Relaxed structures from a DFT study of the ligand transfer O* + SOCl2 → O-SOCl* + Cl*, which hands Cl to a top Ni atom (originally bonded to 5 O) on bare NiO(100)

They can include metastable forms and reference structures, such as a clean host or a free molecule. Learned potentials proposed many of the starting structures, and made any amorphous part.

A slab (Cl2Ni80O81S), relaxed in r2SCAN+rVV10 with the first 64 atoms held:
164
Lattice="11.7531 0 0 2.9383 11.7208 0 0 0 25" pbc="T T F"
O 0 0.001 6
O 2.938 0.001 6
O 5.876 0.001 6
O 8.815 0.001 6
Ni 1.469 1.471 6.013
Ni 4.407 1.471 6.012
Ni 7.346 1.471 6.012
Ni 10.284 1.471 6.012
O 2.938 2.932 6
O 5.876 2.932 6
O 8.815 2.932 6
O 11.753 2.932 6
Ni 1.469 4.401 6.013
Ni 4.407 4.401 6.013
Ni 7.346 4.401 6.013
Ni 10.284 4.401 6.013
O 2.938 5.862 6
O 5.876 5.862 6
O 8.815 5.862 6
O 11.753 5.862 6
Ni 4.407 7.331 6.013
Ni 7.346 7.331 6.013
Ni 10.284 7.331 6.013
Ni 13.222 7.331 6.013
O 2.938 8.792 6
O 5.877 8.792 6
O 8.815 8.792 6
O 11.753 8.792 6
Ni 4.407 10.261 6.013
Ni 7.346 10.261 6.013
Ni 10.284 10.261 6.013
Ni 13.222 10.261 6.013
Ni 2.938 2.915 8.049
Ni 5.877 2.915 8.049
Ni 8.815 2.915 8.049
Ni 11.753 2.915 8.049
Ni 2.938 5.845 8.049
Ni 5.877 5.845 8.049
Ni 8.815 5.845 8.049
Ni 11.753 5.845 8.049
Ni 2.938 8.775 8.049
Ni 5.877 8.775 8.049
Ni 8.815 8.775 8.049
Ni 11.753 8.775 8.049
Ni 2.938 11.705 8.049
Ni 5.876 11.705 8.049
Ni 8.815 11.705 8.049
Ni 11.753 11.705 8.049
O 1.469 1.448 8.062
O 4.407 1.448 8.061
O 7.346 1.448 8.061
O 10.284 1.448 8.062
O 1.469 4.378 8.062
O 4.407 4.378 8.062
O 7.346 4.378 8.062
O 10.284 4.378 8.062
O 4.407 7.308 8.062
O 7.346 7.308 8.062
O 10.284 7.308 8.062
O 13.222 7.308 8.062
O 4.407 10.238 8.062
O 7.346 10.238 8.062
O 10.284 10.238 8.062
O 13.222 10.238 8.062
Ni 1.469 1.443 10.132
Ni 4.403 1.437 10.14
Ni 7.348 1.44 10.135
Ni 10.285 1.442 10.132
O 2.949 2.905 10.136
O 5.875 2.907 10.135
O 8.806 2.905 10.136
O 11.751 2.905 10.127
Ni 1.471 4.37 10.133
Ni 4.403 4.378 10.14
Ni 7.347 4.375 10.134
Ni 10.285 4.369 10.131
O 2.94 5.83 10.13
O 5.879 5.825 10.133
O 8.812 5.83 10.129
O 11.751 5.834 10.125
Ni 4.409 7.301 10.141
Ni 7.344 7.301 10.131
Ni 10.286 7.302 10.127
Ni 13.222 7.301 10.128
O 2.937 8.766 10.12
O 5.879 8.767 10.121
O 8.817 8.767 10.125
O 11.751 8.769 10.123
Ni 4.406 10.23 10.128
Ni 7.347 10.23 10.128
Ni 10.283 10.231 10.129
Ni 13.223 10.232 10.127
O 2.937 11.7 10.125
O 5.883 11.703 10.13
O 8.817 11.71 10.132
O 11.745 11.707 10.133
O 1.469 1.432 12.195
O 10.278 1.437 12.202
Ni 2.94 2.897 12.228
Ni 5.864 2.9 12.158
Ni 8.818 2.897 12.227
Ni 11.757 2.897 12.209
O 7.323 4.325 12.234
O 1.465 4.36 12.192
O 10.279 4.363 12.2
Ni 2.937 5.846 12.213
Ni 5.871 5.84 12.229
Ni 8.822 5.835 12.2
Ni 11.757 5.831 12.209
O 4.408 7.282 12.208
O 7.362 7.287 12.194
O 10.285 7.297 12.189
O 13.209 7.295 12.187
Ni 2.945 8.747 12.2
Ni 5.869 8.747 12.2
Ni 8.815 8.758 12.207
Ni 11.757 8.759 12.205
O 4.403 10.227 12.187
O 7.355 10.232 12.185
O 10.291 10.232 12.193
O 13.213 10.236 12.181
Ni 2.941 11.682 12.21
Ni 5.869 11.676 12.203
Ni 8.817 11.685 12.216
Ni 11.757 11.687 12.204
O 4.437 1.455 12.266
O 7.314 1.475 12.254
O 4.434 4.334 12.26
Ni 1.461 1.405 14.247
O 2.951 2.869 14.248
Ni 1.463 4.352 14.248
O 2.868 5.821 14.213
O 5.941 5.769 14.235
O 8.852 5.834 14.244
Ni 10.298 7.286 14.244
O 11.75 8.747 14.25
O 2.897 8.776 14.193
O 5.917 8.774 14.191
Ni 7.347 10.186 14.237
Ni 10.287 10.18 14.244
Ni 13.234 10.196 14.239
O 5.833 11.632 14.224
O 8.839 11.67 14.247
O 11.779 11.66 14.25
Ni 4.317 1.304 14.334
Ni 7.436 1.323 14.291
Ni 10.314 1.41 14.252
O 8.808 2.886 14.286
O 11.756 2.883 14.259
Ni 7.451 4.439 14.264
Ni 10.315 4.351 14.25
Ni 4.316 4.488 14.327
O 11.749 5.821 14.253
Ni 7.325 7.299 14.26
Ni 13.232 7.294 14.26
O 8.824 8.741 14.251
Ni 4.398 10.163 14.264
O 2.94 11.677 14.254
Ni 4.406 7.334 14.457
O 6.007 2.82 14.952
S 5.648 3.125 16.447
O 4.662 4.198 16.402
Cl 4.431 7.533 16.682
Cl 4.439 1.279 16.774
